Relaxed crystal structures

LiMn2Fe3O8 (P43212), relaxed in r2SCAN+U:
{"group": "P4_32_12", "cell": {"a": 8.155, "c": 8.726}, "sites": [["Li", "4a", 0.1248, 0.1248, 0], ["Fe", "8b", 0.7423, 1.0025, 0.1211], ["Fe", "4a", 0.6178, 0.6178, 0], ["Mn", "8b", 0.368, 0.8743, 0.9936], ["O", "8b", 0.6087, 0.8658, 0.9966], ["O", "8b", 0.1099, 0.3726, 0.9982], ["O", "8b", 0.1347, 0.8727, 0.0131], ["O", "8b", 0.3783, 0.6349, 1.005]]}

LiFe2TcO6 (P1), relaxed in r2SCAN+U:
{"group": "P1", "cell": {"a": 5.457, "b": 5.419, "c": 5.446, "alpha": 56.22, "beta": 54.79, "gamma": 55.75}, "sites": [["Tc", "1a", 0.157, 0.157, 0.157], ["Li", "1a", 0.3666, 0.3682, 0.3678], ["Fe", "1a", 0.6572, 0.6572, 0.6365], ["Fe", "1a", 0.8766, 0.853, 0.8588], ["O", "1a", 0.5616, 0.9332, 0.2587], ["O", "1a", 0.2691, 0.5562, 0.9305], ["O", "1a", 0.951, 0.2497, 0.5597], ["O", "1a", 0.4407, 0.0329, 0.7994], ["O", "1a", 0.7936, 0.4224, 0.0646], ["O", "1a", 0.0397, 0.7769, 0.45]]}

MnFeO3 (Cc), relaxed in r2SCAN+U:
{"group": "Cc", "cell": {"a": 9.482, "b": 5.031, "c": 7.252, "beta": 143.82}, "sites": [["Mn", "4a", 0.2995, 0.0002, 0.1485], ["Fe", "4a", 0.7104, 0.0054, 0.3549], ["O", "4a", 0.6703, 0.835, 0.5725], ["O", "4a", 0.4812, 0.2883, 0.2329], ["O", "4a", 0.3434, 0.8492, 0.9408]]}
